Relaxed structures from a DFT study of the bcc W(110) / 3.5 N atoms per nm² / bcc W(110) junction

They can include metastable forms and reference structures, such as a clean host or a free molecule. Learned potentials proposed many of the starting structures, and made any amorphous part.

The stack (N2W79), relaxed in r2SCAN under constraints:
81
Lattice="7.7624 0 0 2.5875 7.3185 0 0 0 34" pbc="T T F"
W 3.881 0 6.5
W 1.294 0.915 6.5
W 6.469 1.83 6.5
W 3.881 2.744 6.5
W 1.294 3.659 6.5
W 6.469 4.574 6.5
W 3.881 5.489 6.5
W 9.056 6.404 6.5
W 0 0 8.741
W 5.175 0.915 8.741
W 2.587 1.83 8.741
W 7.762 2.744 8.741
W 5.175 3.659 8.741
W 2.587 4.574 8.741
W 7.762 5.489 8.741
W 5.175 6.404 8.741
W 3.888 0.004 10.988
W 1.294 0.925 10.984
W 6.469 1.83 10.999
W 3.882 2.734 10.984
W 9.05 3.656 10.988
W 6.479 4.571 10.983
W 3.882 5.489 10.963
W 9.047 6.407 10.984
W 2.588 1.83 13.221
W 5.164 3.676 13.178
W 2.596 4.58 13.193
W 7.763 5.489 13.223
W 5.168 6.398 13.193
W 2.6 7.302 13.178
W 5.21 0.938 13.302
W 7.729 2.722 13.302
W 1.192 0.974 15.441
N 5.354 1.039 15.439
N 7.585 2.62 15.439
W 3.985 2.685 15.441
W 1.487 3.793 15.444
W 6.487 4.456 15.441
W 3.882 5.489 15.445
W 9.04 6.522 15.441
W 6.278 7.185 15.444
W 5.205 0.934 17.572
W 7.735 2.725 17.572
W 2.589 1.83 17.654
W 5.166 3.674 17.697
W 2.599 4.581 17.685
W 7.764 5.489 17.652
W 5.167 6.397 17.685
W 2.6 7.304 17.697
W 3.891 0.005 19.895
W 1.295 0.925 19.898
W 6.47 1.83 19.883
W 3.884 2.734 19.898
W 9.05 3.654 19.895
W 6.48 4.57 19.899
W 3.883 5.489 19.92
W 9.048 6.407 19.899
W 0 0.003 22.138
W 5.178 0.916 22.133
W 2.589 1.83 22.134
W 7.763 2.743 22.133
W 5.179 3.657 22.138
W 2.589 4.574 22.131
W 7.764 5.489 22.135
W 5.177 6.404 22.131
W 3.883 0.001 24.38
W 1.296 0.915 24.38
W 6.471 1.83 24.38
W 3.883 2.745 24.38
W 1.296 3.66 24.38
W 6.471 4.575 24.38
W 3.883 5.489 24.38
W 9.058 6.404 24.38
W 0.002 0.001 26.62
W 5.177 0.915 26.62
W 2.589 1.83 26.62
W 7.764 2.745 26.62
W 5.177 3.66 26.62
W 2.589 4.575 26.62
W 7.764 5.489 26.62
W 5.177 6.404 26.62

The stack (N2W79), relaxed in r2SCAN under constraints:
81
Lattice="7.7624 0 0 2.5875 7.3185 0 0 0 34" pbc="T T F"
W 3.881 0 6.5
W 1.294 0.915 6.5
W 6.469 1.83 6.5
W 3.881 2.744 6.5
W 1.294 3.659 6.5
W 6.469 4.574 6.5
W 3.881 5.489 6.5
W 9.056 6.404 6.5
W 0 0 8.741
W 5.175 0.915 8.741
W 2.587 1.83 8.741
W 7.762 2.744 8.741
W 5.175 3.659 8.741
W 2.587 4.574 8.741
W 7.762 5.489 8.741
W 5.175 6.404 8.741
W 3.87 0.017 10.96
W 1.291 0.914 10.995
W 6.484 1.831 10.997
W 3.884 2.748 10.994
W 1.297 3.656 10.993
W 6.46 4.563 10.973
W 3.876 5.477 10.997
W 9.07 6.408 10.973
W 7.695 5.585 13.065
W 5.2 0.919 13.229
W 2.621 1.786 13.205
W 5.191 3.638 13.241
W 5.165 6.383 13.231
W 2.606 7.297 13.243
W 7.826 2.766 13.308
W 2.548 4.522 13.309
N 8.534 4.403 14.493
W 1.351 0.946 15.483
W 6.481 1.729 15.467
W 3.839 2.703 15.481
W 6.622 4.468 15.459
W 3.978 5.445 15.47
W 9.11 6.226 15.457
W 6.524 7.245 15.468
N 1.925 2.772 16.445
W 7.914 2.652 17.624
W 2.632 4.405 17.625
W 5.297 0.787 17.703
W 5.267 3.533 17.69
W 7.842 5.384 17.729
W 5.261 6.251 17.704
W 2.682 7.195 17.688
W 2.767 1.584 17.869
W 6.586 1.695 19.94
W 1.403 3.514 19.944
W 6.578 4.423 19.943
W 3.977 5.339 19.941
W 9.171 6.257 19.942
W 1.391 0.761 19.965
W 4.003 2.607 19.965
W 6.592 7.153 19.978
W 5.29 0.766 22.189
W 2.701 1.68 22.195
W 7.874 2.598 22.189
W 5.289 3.515 22.192
W 2.698 4.426 22.189
W 7.877 5.336 22.192
W 5.286 6.253 22.189
W 2.694 7.169 22.192
W 1.407 0.765 24.435
W 6.582 1.68 24.435
W 3.994 2.595 24.435
W 1.407 3.51 24.435
W 6.582 4.425 24.435
W 3.994 5.339 24.435
W 9.169 6.254 24.435
W 6.582 7.169 24.435
W 5.288 0.765 26.676
W 2.701 1.68 26.676
W 7.876 2.595 26.676
W 5.288 3.51 26.676
W 2.701 4.425 26.676
W 7.876 5.339 26.676
W 5.288 6.254 26.676
W 2.701 7.169 26.676

The stack (N2W80), relaxed in r2SCAN under constraints:
82
Lattice="7.7624 0 0 2.5875 7.3185 0 0 0 34" pbc="T T F"
W 3.881 0 6.5
W 1.294 0.915 6.5
W 6.469 1.83 6.5
W 3.881 2.744 6.5
W 1.294 3.659 6.5
W 6.469 4.574 6.5
W 3.881 5.489 6.5
W 9.056 6.404 6.5
W 0 0 8.741
W 5.175 0.915 8.741
W 2.587 1.83 8.741
W 7.762 2.744 8.741
W 5.175 3.659 8.741
W 2.587 4.574 8.741
W 7.762 5.489 8.741
W 5.175 6.404 8.741
W 3.886 0.001 10.98
W 1.295 0.913 10.99
W 6.473 1.836 10.986
W 3.882 2.743 10.988
W 9.049 3.657 10.987
W 6.473 4.569 10.987
W 3.879 5.485 10.981
W 9.057 6.404 10.987
W 7.743 0.012 13.209
W 5.194 0.922 13.218
W 2.585 1.855 13.211
W 5.191 3.648 13.236
W 2.574 4.559 13.216
W 7.771 5.473 13.235
W 5.179 6.397 13.212
W 7.775 2.727 13.26
W 3.835 0.132 15.322
W 3.772 5.577 15.322
W 1.323 0.877 15.516
W 6.52 1.749 15.535
W 3.954 2.739 15.528
W 1.351 3.583 15.536
W 6.534 4.483 15.518
W 9.042 6.334 15.53
N 4.736 4.527 16.681
N 7.091 6.192 16.68
W 5.286 0.662 17.833
W 2.72 1.652 17.827
W 7.917 2.524 17.846
W 2.785 4.385 17.832
W 5.293 6.236 17.843
W 2.713 7.136 17.825
W 5.404 3.269 18.039
W 8.055 5.142 18.04
W 1.465 0.673 20.102
W 4.046 2.479 20.144
W 6.648 4.323 20.149
W 4.056 5.246 20.126
W 9.253 6.16 20.146
W 6.636 7.071 20.126
W 6.655 1.546 20.151
W 1.497 3.388 20.153
W 5.358 0.658 22.374
W 2.766 1.565 22.376
W 7.944 2.487 22.372
W 5.353 3.399 22.381
W 2.769 4.315 22.375
W 7.948 5.234 22.381
W 5.354 6.15 22.374
W 2.778 7.062 22.375
W 1.477 0.656 24.62
W 6.652 1.571 24.62
W 4.064 2.485 24.62
W 1.477 3.4 24.62
W 6.652 4.315 24.62
W 4.065 5.23 24.62
W 9.239 6.145 24.62
W 6.652 7.059 24.62
W 5.358 0.656 26.861
W 2.771 1.571 26.861
W 7.946 2.485 26.861
W 5.358 3.4 26.861
W 2.771 4.315 26.861
W 7.946 5.23 26.861
W 5.358 6.145 26.861
W 2.771 7.059 26.861

The stack (N2W80), relaxed in r2SCAN under constraints:
82
Lattice="7.7624 0 0 2.5875 7.3185 0 0 0 34" pbc="T T F"
W 3.881 0 6.5
W 1.294 0.915 6.5
W 6.469 1.83 6.5
W 3.881 2.744 6.5
W 1.294 3.659 6.5
W 6.469 4.574 6.5
W 3.881 5.489 6.5
W 9.056 6.404 6.5
W 0 0 8.741
W 5.175 0.915 8.741
W 2.587 1.83 8.741
W 7.762 2.744 8.741
W 5.175 3.659 8.741
W 2.587 4.574 8.741
W 7.762 5.489 8.741
W 5.175 6.404 8.741
W 1.292 0.914 10.979
W 6.468 1.832 10.985
W 3.888 2.746 10.987
W 1.295 3.661 10.988
W 6.466 4.58 10.987
W 3.883 5.486 10.988
W 9.054 6.397 10.987
W 6.47 7.315 10.986
W 5.173 0.903 13.228
W 2.6 1.834 13.21
W 7.753 2.773 13.193
W 5.181 3.661 13.243
W 2.598 4.575 13.243
W 7.765 5.481 13.247
W 5.176 6.392 13.226
W 10.342 7.308 13.206
W 1.202 1.037 15.299
W 6.472 1.817 15.45
W 3.892 2.747 15.465
W 1.34 3.654 15.51
W 6.518 4.527 15.527
W 3.919 5.463 15.539
W 9.082 6.375 15.488
W 6.451 7.268 15.497
N 4.578 7.206 16.665
W 5.183 0.928 17.562
W 2.648 1.665 17.768
W 7.862 2.627 17.768
W 5.292 3.512 17.797
W 2.723 4.399 17.828
W 7.937 5.36 17.827
W 2.704 7.172 17.795
W 5.404 6.095 18.036
N 8.597 7.136 18.933
W 1.507 0.649 20.112
W 6.67 1.562 20.063
W 4.066 2.496 20.076
W 1.483 3.371 20.091
W 6.693 4.274 20.137
W 6.722 7.075 20.102
W 4.117 5.208 20.15
W 9.385 5.989 20.301
W 5.411 0.631 22.373
W 2.822 1.542 22.351
W 7.99 2.448 22.354
W 5.407 3.363 22.356
W 2.834 4.25 22.403
W 7.986 5.19 22.386
W 5.414 6.119 22.367
W 2.832 7.033 22.391
W 1.531 0.619 24.618
W 6.706 1.534 24.618
W 4.118 2.448 24.618
W 1.531 3.363 24.618
W 6.706 4.278 24.618
W 4.118 5.193 24.618
W 9.293 6.108 24.618
W 6.706 7.022 24.618
W 5.412 0.619 26.859
W 2.824 1.534 26.859
W 7.999 2.448 26.859
W 5.412 3.363 26.859
W 2.824 4.278 26.859
W 7.999 5.193 26.859
W 5.412 6.108 26.859
W 2.824 7.022 26.859

The stack (N2W80), relaxed in r2SCAN under constraints:
82
Lattice="7.7624 0 0 2.5875 7.3185 0 0 0 34" pbc="T T F"
W 3.881 0 6.5
W 1.294 0.915 6.5
W 6.469 1.83 6.5
W 3.881 2.744 6.5
W 1.294 3.659 6.5
W 6.469 4.574 6.5
W 3.881 5.489 6.5
W 9.056 6.404 6.5
W 0 0 8.741
W 5.175 0.915 8.741
W 2.587 1.83 8.741
W 7.762 2.744 8.741
W 5.175 3.659 8.741
W 2.587 4.574 8.741
W 7.762 5.489 8.741
W 5.175 6.404 8.741
W 3.876 0.004 11.007
W 1.316 0.884 10.957
W 6.455 1.823 10.969
W 3.885 2.757 10.997
W 1.306 3.67 10.967
W 6.464 4.58 10.988
W 3.881 5.495 11.006
W 9.042 6.405 10.999
W 7.861 2.608 13.031
W 5.149 0.937 13.25
W 2.577 4.607 13.247
W 2.601 1.864 13.251
W 5.171 3.708 13.279
W 7.717 5.507 13.278
W 5.143 6.45 13.273
W 10.312 7.316 13.251
N 7.051 3.752 14.381
W 1.247 0.981 15.484
W 6.404 1.953 15.481
W 8.969 3.764 15.478
W 3.812 0.147 15.562
W 3.802 2.875 15.557
W 3.77 5.606 15.562
W 8.959 6.521 15.559
W 6.263 4.862 15.767
W 7.77 2.74 17.598
W 7.634 0.137 17.803
W 5.074 1.081 17.806
W 2.501 1.996 17.803
W 2.468 4.728 17.807
W 5.064 3.838 17.887
W 7.629 5.65 17.884
W 5.024 6.622 17.881
N 6.981 3.85 18.983
W 3.721 0.286 20.113
W 1.128 1.152 20.092
W 6.316 2.096 20.086
W 3.693 2.996 20.117
W 8.862 3.895 20.086
W 3.669 5.739 20.114
W 8.884 6.666 20.115
W 6.171 4.995 20.333
W 7.568 0.282 22.357
W 4.99 1.199 22.365
W 2.389 2.109 22.358
W 7.568 3.023 22.376
W 4.964 3.934 22.397
W 2.385 4.847 22.367
W 7.577 5.781 22.395
W 4.953 6.72 22.407
W 3.681 0.287 24.623
W 1.093 1.202 24.623
W 6.268 2.117 24.623
W 3.681 3.031 24.623
W 8.856 3.946 24.623
W 6.268 4.861 24.623
W 3.681 5.776 24.623
W 8.856 6.691 24.623
W 7.562 0.287 26.864
W 4.975 1.202 26.864
W 2.387 2.117 26.864
W 7.562 3.031 26.864
W 4.975 3.946 26.864
W 2.387 4.861 26.864
W 7.562 5.776 26.864
W 4.975 6.691 26.864

The stack (N2W79), relaxed in r2SCAN under constraints:
81
Lattice="7.7624 0 0 2.5875 7.3185 0 0 0 34" pbc="T T F"
W 3.881 0 6.5
W 1.294 0.915 6.5
W 6.469 1.83 6.5
W 3.881 2.744 6.5
W 1.294 3.659 6.5
W 6.469 4.574 6.5
W 3.881 5.489 6.5
W 9.056 6.404 6.5
W 0 0 8.741
W 5.175 0.915 8.741
W 2.587 1.83 8.741
W 7.762 2.744 8.741
W 5.175 3.659 8.741
W 2.587 4.574 8.741
W 7.762 5.489 8.741
W 5.175 6.404 8.741
W 3.89 0.008 10.973
W 1.298 0.911 10.976
W 6.478 1.834 10.995
W 3.883 2.752 10.992
W 1.296 3.657 10.986
W 6.467 4.576 10.97
W 3.878 5.487 10.991
W 9.065 6.403 10.991
W 5.179 0.914 13.239
W 2.569 1.816 13.208
W 7.759 2.741 13.22
W 5.184 3.66 13.218
W 7.748 5.482 13.176
W 5.198 6.416 13.195
W 2.59 7.313 13.231
W 2.558 4.55 13.291
N 2.561 4.454 15.347
W 6.453 1.814 15.443
W 3.803 2.823 15.447
W 3.923 0.049 15.469
W 1.279 0.973 15.462
W 6.569 4.555 15.465
W 4.12 5.671 15.451
W 9.06 6.248 15.473
N 8.323 4.463 16.52
W 2.464 4.574 17.54
W 7.751 2.824 17.628
W 7.718 0.041 17.687
W 5.147 1.003 17.7
W 2.549 1.85 17.707
W 5.128 3.719 17.692
W 5.121 6.476 17.744
W 7.609 5.685 17.906
W 1.229 0.992 19.948
W 6.418 1.909 19.942
W 3.815 2.83 19.938
W 8.994 3.73 19.939
W 3.801 5.547 19.94
W 3.802 0.101 19.997
W 6.394 4.639 19.981
W 9.013 6.486 19.968
W 7.699 0.077 22.196
W 5.109 0.997 22.191
W 2.515 1.914 22.196
W 7.696 2.819 22.193
W 5.102 3.732 22.195
W 2.52 4.649 22.193
W 7.695 5.566 22.201
W 5.105 6.483 22.196
W 3.813 0.081 24.44
W 1.226 0.996 24.44
W 6.4 1.911 24.44
W 3.813 2.826 24.44
W 8.988 3.741 24.44
W 6.4 4.656 24.44
W 3.813 5.57 24.44
W 8.988 6.485 24.44
W 7.694 0.081 26.681
W 5.107 0.996 26.681
W 2.519 1.911 26.681
W 7.694 2.826 26.681
W 5.107 3.741 26.681
W 2.519 4.656 26.681
W 7.694 5.57 26.681
W 5.107 6.485 26.681

The stack (N2W80), relaxed in r2SCAN under constraints:
82
Lattice="7.7624 0 0 2.5875 7.3185 0 0 0 34" pbc="T T F"
W 3.881 0 6.5
W 1.294 0.915 6.5
W 6.469 1.83 6.5
W 3.881 2.744 6.5
W 1.294 3.659 6.5
W 6.469 4.574 6.5
W 3.881 5.489 6.5
W 9.056 6.404 6.5
W 0 0 8.741
W 5.175 0.915 8.741
W 2.587 1.83 8.741
W 7.762 2.744 8.741
W 5.175 3.659 8.741
W 2.587 4.574 8.741
W 7.762 5.489 8.741
W 5.175 6.404 8.741
W 3.875 0.002 11.005
W 1.314 0.888 10.955
W 6.456 1.825 10.97
W 3.885 2.756 11
W 1.307 3.67 10.965
W 6.463 4.581 10.993
W 3.88 5.496 11.005
W 9.041 6.405 11
W 7.862 2.617 13.042
W 7.723 0.001 13.238
W 2.603 1.865 13.245
W 2.57 4.6 13.25
W 5.152 0.942 13.251
W 5.158 3.711 13.281
W 7.718 5.496 13.278
W 5.14 6.451 13.268
N 7.054 3.741 14.41
W 3.812 0.138 15.547
W 1.24 1.017 15.492
W 6.388 2.003 15.468
W 8.963 3.755 15.528
W 3.77 5.595 15.536
W 8.958 6.505 15.513
W 3.8 2.861 15.563
W 6.267 4.856 15.793
W 7.557 0.276 17.564
W 5.065 1.023 17.81
W 2.499 1.94 17.799
W 7.697 2.881 17.824
W 2.525 4.693 17.833
W 7.693 5.609 17.843
W 5.09 3.738 17.87
W 5.038 6.532 17.893
N 3.175 6.486 18.95
W 3.86 0.026 20.111
W 1.246 0.939 20.081
W 6.431 1.873 20.092
W 3.836 2.737 20.115
W 9.033 3.68 20.108
W 6.474 4.605 20.121
W 9.056 6.444 20.08
W 3.967 5.351 20.318
W 7.752 0.002 22.369
W 5.171 0.916 22.356
W 2.569 1.826 22.358
W 7.751 2.744 22.354
W 5.188 3.626 22.405
W 2.568 4.562 22.393
W 7.761 5.497 22.361
W 5.181 6.409 22.391
W 1.289 0.91 24.619
W 6.464 1.825 24.619
W 3.876 2.74 24.619
W 9.051 3.654 24.619
W 6.464 4.569 24.619
W 3.876 5.484 24.619
W 9.051 6.399 24.619
W 6.464 7.314 24.619
W 5.17 0.91 26.86
W 2.582 1.825 26.86
W 7.757 2.74 26.86
W 5.17 3.654 26.86
W 2.583 4.569 26.86
W 7.757 5.484 26.86
W 5.17 6.399 26.86
W 10.345 7.314 26.86

The stack (N2W79), relaxed in r2SCAN under constraints:
81
Lattice="7.7624 0 0 2.5875 7.3185 0 0 0 34" pbc="T T F"
W 3.881 0 6.5
W 1.294 0.915 6.5
W 6.469 1.83 6.5
W 3.881 2.744 6.5
W 1.294 3.659 6.5
W 6.469 4.574 6.5
W 3.881 5.489 6.5
W 9.056 6.404 6.5
W 0 0 8.741
W 5.175 0.915 8.741
W 2.587 1.83 8.741
W 7.762 2.744 8.741
W 5.175 3.659 8.741
W 2.587 4.574 8.741
W 7.762 5.489 8.741
W 5.175 6.404 8.741
W 3.888 0.003 10.995
W 1.298 0.912 10.967
W 6.462 1.831 10.992
W 3.885 2.74 10.992
W 9.046 3.655 10.998
W 6.47 4.573 10.977
W 3.874 5.478 10.974
W 9.039 6.401 10.989
W 2.597 1.838 13.211
W 7.764 2.759 13.217
W 5.192 3.684 13.222
W 2.574 4.57 13.242
W 7.755 5.493 13.25
W 5.185 6.378 13.163
W 2.588 7.307 13.159
W 5.216 0.956 13.328
W 1.313 0.777 15.25
N 5.356 1.1 15.494
W 3.978 2.72 15.467
W 8.993 3.662 15.507
W 6.42 4.579 15.497
W 3.794 5.466 15.47
W 9.002 6.545 15.474
W 6.292 7.194 15.474
N 8.413 1.921 16.629
W 5.139 1.051 17.64
W 7.73 0.16 17.717
W 2.501 1.938 17.707
W 2.502 4.7 17.73
W 7.689 5.642 17.737
W 5.064 3.797 17.768
W 5.095 6.495 17.754
W 7.572 3.03 17.947
W 3.79 0.154 19.97
W 1.204 1.063 20.006
W 6.354 1.968 20.013
W 3.786 2.884 19.991
W 8.967 3.815 20.013
W 6.353 4.756 20.039
W 3.778 5.639 19.989
W 8.965 6.559 19.975
W 7.663 0.152 22.236
W 5.075 1.064 22.237
W 2.491 1.982 22.234
W 7.663 2.9 22.244
W 5.073 3.814 22.24
W 2.495 4.731 22.24
W 7.665 5.646 22.234
W 5.072 6.565 22.237
W 3.78 0.155 24.483
W 1.193 1.069 24.483
W 6.367 1.984 24.483
W 3.78 2.899 24.483
W 8.955 3.814 24.483
W 6.367 4.729 24.483
W 3.78 5.643 24.483
W 8.955 6.558 24.483
W 7.661 0.155 26.724
W 5.074 1.069 26.724
W 2.486 1.984 26.724
W 7.661 2.899 26.724
W 5.074 3.814 26.724
W 2.486 4.729 26.724
W 7.661 5.643 26.724
W 5.074 6.558 26.724

The stack (N2W79), relaxed in r2SCAN under constraints:
81
Lattice="7.7624 0 0 2.5875 7.3185 0 0 0 34" pbc="T T F"
W 3.881 0 6.5
W 1.294 0.915 6.5
W 6.469 1.83 6.5
W 3.881 2.744 6.5
W 1.294 3.659 6.5
W 6.469 4.574 6.5
W 3.881 5.489 6.5
W 9.056 6.404 6.5
W 0 0 8.741
W 5.175 0.915 8.741
W 2.587 1.83 8.741
W 7.762 2.744 8.741
W 5.175 3.659 8.741
W 2.587 4.574 8.741
W 7.762 5.489 8.741
W 5.175 6.404 8.741
W 1.297 0.921 10.973
W 6.462 1.829 10.977
W 3.879 2.737 10.989
W 1.298 3.659 10.989
W 6.468 4.575 10.981
W 3.881 5.485 10.992
W 9.054 6.398 10.982
W 6.459 7.312 10.995
W 0.027 0.024 13.186
W 5.173 0.914 13.223
W 2.584 1.825 13.236
W 7.741 2.743 13.2
W 5.192 3.669 13.219
W 2.638 4.551 13.235
W 7.76 5.491 13.227
W 5.176 6.412 13.238
W 9.368 6.21 15.309
N 2.808 4.649 15.443
W 3.874 0.028 15.48
W 1.282 0.903 15.473
W 6.377 1.812 15.489
W 3.83 2.896 15.487
W 8.821 3.529 15.471
W 6.398 4.625 15.463
N 5.784 0.045 16.518
W 2.558 4.669 17.648
W 7.695 0.096 17.72
W 2.485 1.927 17.727
W 5.132 3.808 17.737
W 7.704 5.601 17.687
W 5.095 6.518 17.738
W 7.671 2.843 17.759
W 4.997 1.166 17.919
W 3.771 0.116 20
W 1.195 1.039 19.99
W 6.382 1.965 20.015
W 3.767 2.901 20.008
W 8.976 3.792 19.962
W 6.39 4.703 19.983
W 3.786 5.613 19.964
W 8.965 6.525 19.974
W 7.671 0.129 22.227
W 5.081 1.048 22.231
W 2.494 1.963 22.224
W 7.676 2.879 22.229
W 5.08 3.793 22.227
W 2.491 4.712 22.221
W 7.671 5.618 22.221
W 5.078 6.529 22.225
W 3.785 0.132 24.47
W 1.198 1.047 24.47
W 6.373 1.962 24.47
W 3.785 2.876 24.47
W 8.96 3.791 24.47
W 6.373 4.706 24.47
W 3.785 5.621 24.47
W 8.96 6.536 24.47
W 7.667 0.132 26.711
W 5.079 1.047 26.711
W 2.492 1.962 26.711
W 7.667 2.876 26.711
W 5.079 3.791 26.711
W 2.492 4.706 26.711
W 7.667 5.621 26.711
W 5.079 6.536 26.711

The stack (N2W79), relaxed in r2SCAN under constraints:
81
Lattice="7.7624 0 0 2.5875 7.3185 0 0 0 34" pbc="T T F"
W 3.881 0 6.5
W 1.294 0.915 6.5
W 6.469 1.83 6.5
W 3.881 2.744 6.5
W 1.294 3.659 6.5
W 6.469 4.574 6.5
W 3.881 5.489 6.5
W 9.056 6.404 6.5
W 0 0 8.741
W 5.175 0.915 8.741
W 2.587 1.83 8.741
W 7.762 2.744 8.741
W 5.175 3.659 8.741
W 2.587 4.574 8.741
W 7.762 5.489 8.741
W 5.175 6.404 8.741
W 3.881 0 10.986
W 1.298 0.916 10.985
W 6.466 1.831 10.988
W 3.88 2.744 10.989
W 1.292 3.65 10.987
W 6.466 4.564 10.984
W 3.881 5.487 10.983
W 9.055 6.402 10.981
W 7.768 0.017 13.193
W 5.169 0.929 13.21
W 2.586 4.557 13.218
W 7.753 5.469 13.211
W 5.186 6.391 13.225
W 2.608 1.828 13.252
W 7.779 2.743 13.252
W 5.188 3.645 13.251
W 8.969 6.478 15.316
W 3.81 5.533 15.377
W 1.334 0.889 15.479
W 6.528 1.783 15.52
W 3.98 2.683 15.549
W 1.346 3.623 15.533
W 6.472 7.264 15.491
W 6.457 4.498 15.572
N 2.068 5.333 16.703
N 4.784 4.321 16.757
W 5.265 0.814 17.748
W 2.667 7.154 17.744
W 2.664 1.61 17.771
W 7.859 2.613 17.771
W 7.925 5.359 17.775
W 5.309 6.185 17.769
W 3.146 4.199 17.885
W 1.401 0.734 20.003
W 6.574 1.671 19.982
W 1.408 3.489 20.008
W 6.593 4.4 19.991
W 9.19 6.226 20.018
W 6.593 7.14 19.999
W 3.991 2.541 20.054
W 4.034 5.322 20.071
W 2.714 1.654 22.249
W 7.888 2.568 22.245
W 5.304 3.482 22.25
W 7.879 5.312 22.237
W 5.305 0.731 22.251
W 2.707 4.399 22.265
W 5.305 6.239 22.26
W 2.71 7.152 22.254
W 1.417 0.739 24.495
W 6.592 1.654 24.495
W 4.004 2.568 24.495
W 1.417 3.483 24.495
W 6.592 4.398 24.495
W 4.004 5.313 24.495
W 9.179 6.228 24.495
W 6.592 7.142 24.495
W 5.298 0.739 26.736
W 2.711 1.654 26.736
W 7.886 2.568 26.736
W 5.298 3.483 26.736
W 2.711 4.398 26.736
W 7.886 5.313 26.736
W 5.298 6.228 26.736
W 2.711 7.142 26.736

The stack (N2W79), relaxed in r2SCAN under constraints:
81
Lattice="7.7624 0 0 2.5875 7.3185 0 0 0 34" pbc="T T F"
W 3.881 0 6.5
W 1.294 0.915 6.5
W 6.469 1.83 6.5
W 3.881 2.744 6.5
W 1.294 3.659 6.5
W 6.469 4.574 6.5
W 3.881 5.489 6.5
W 9.056 6.404 6.5
W 0 0 8.741
W 5.175 0.915 8.741
W 2.587 1.83 8.741
W 7.762 2.744 8.741
W 5.175 3.659 8.741
W 2.587 4.574 8.741
W 7.762 5.489 8.741
W 5.175 6.404 8.741
W 3.886 0.008 10.974
W 1.29 0.921 10.981
W 6.474 1.831 10.986
W 3.889 2.748 10.998
W 9.053 3.656 10.986
W 6.473 4.568 10.984
W 3.873 5.488 10.974
W 9.05 6.398 10.997
W 7.749 0.011 13.204
W 5.195 0.921 13.222
W 2.584 1.847 13.204
W 5.192 3.655 13.235
W 2.576 4.558 13.222
W 7.762 5.473 13.235
W 5.181 6.397 13.174
W 7.762 2.746 13.268
W 3.828 0.093 15.315
W 3.812 5.571 15.316
W 1.325 0.875 15.484
W 6.542 1.763 15.523
W 3.974 2.731 15.507
W 1.335 3.571 15.521
W 9.041 6.318 15.506
N 4.697 4.458 16.622
N 7.172 6.21 16.623
W 5.311 0.648 17.783
W 2.729 1.624 17.8
W 7.942 2.493 17.819
W 2.796 4.362 17.783
W 5.342 6.172 17.752
W 2.74 7.119 17.804
W 5.425 3.28 17.981
W 8.044 5.132 17.982
W 1.489 0.645 20.055
W 6.671 1.537 20.108
W 4.067 2.467 20.08
W 1.508 3.374 20.109
W 6.664 4.305 20.11
W 4.075 5.23 20.078
W 9.263 6.14 20.081
W 6.653 7.054 20.077
W 5.372 0.639 22.319
W 2.784 1.55 22.329
W 7.963 2.467 22.323
W 5.37 3.382 22.334
W 2.79 4.301 22.32
W 7.965 5.217 22.332
W 5.37 6.134 22.321
W 2.792 7.044 22.328
W 1.494 0.639 24.571
W 6.669 1.554 24.571
W 4.081 2.469 24.571
W 1.494 3.384 24.571
W 6.669 4.298 24.571
W 4.081 5.213 24.571
W 9.256 6.128 24.571
W 6.669 7.043 24.571
W 5.375 0.639 26.811
W 2.788 1.554 26.811
W 7.963 2.469 26.811
W 5.375 3.384 26.811
W 2.788 4.298 26.811
W 7.963 5.213 26.811
W 5.375 6.128 26.811
W 2.788 7.043 26.811

The stack (N2W78), relaxed in r2SCAN under constraints:
80
Lattice="7.7624 0 0 2.5875 7.3185 0 0 0 34" pbc="T T F"
W 3.881 0 6.5
W 1.294 0.915 6.5
W 6.469 1.83 6.5
W 3.881 2.744 6.5
W 1.294 3.659 6.5
W 6.469 4.574 6.5
W 3.881 5.489 6.5
W 9.056 6.404 6.5
W 0 0 8.741
W 5.175 0.915 8.741
W 2.587 1.83 8.741
W 7.762 2.744 8.741
W 5.175 3.659 8.741
W 2.587 4.574 8.741
W 7.762 5.489 8.741
W 5.175 6.404 8.741
W 1.291 0.913 10.988
W 6.466 1.829 10.983
W 3.877 2.741 10.99
W 9.055 3.657 10.984
W 6.468 4.573 10.988
W 3.88 5.487 10.984
W 9.056 6.404 10.994
W 6.467 7.318 10.984
W 5.174 0.923 13.223
W 2.582 1.826 13.23
W 7.768 2.735 13.223
W 5.168 3.655 13.222
W 2.595 4.571 13.222
W 7.773 5.496 13.214
W 5.168 6.411 13.222
W 2.588 7.318 13.227
W 6.458 1.822 15.448
W 9.039 3.672 15.416
W 6.49 4.589 15.432
W 3.872 5.48 15.449
W 6.476 7.3 15.415
W 3.837 2.715 15.519
W 9.087 6.425 15.495
W 1.289 0.91 15.609
N 1.301 0.919 17.643
W 5.084 0.994 17.642
N 3.69 2.61 17.643
W 7.877 2.606 17.644
W 5.367 3.791 17.641
W 2.631 4.461 17.643
W 7.807 5.52 17.641
W 5.086 6.557 17.644
W 1.288 0.909 19.698
W 6.457 1.822 19.842
W 3.837 2.714 19.768
W 3.872 5.478 19.841
W 9.081 6.42 19.793
W 9.039 3.672 19.874
W 6.489 4.588 19.855
W 6.476 7.298 19.874
W 2.585 1.827 22.05
W 0.006 0.001 22.054
W 5.176 0.923 22.059
W 7.769 2.736 22.06
W 5.171 3.656 22.06
W 2.597 4.571 22.06
W 7.777 5.497 22.068
W 5.17 6.411 22.061
W 1.294 0.913 24.302
W 6.469 1.828 24.302
W 3.882 2.743 24.302
W 1.294 3.658 24.302
W 6.469 4.573 24.302
W 3.882 5.488 24.302
W 9.057 6.402 24.302
W 6.469 7.317 24.302
W 5.175 0.913 26.543
W 2.588 1.828 26.543
W 7.763 2.743 26.543
W 5.175 3.658 26.543
W 2.588 4.573 26.543
W 7.763 5.488 26.543
W 5.175 6.402 26.543
W 2.588 7.317 26.543
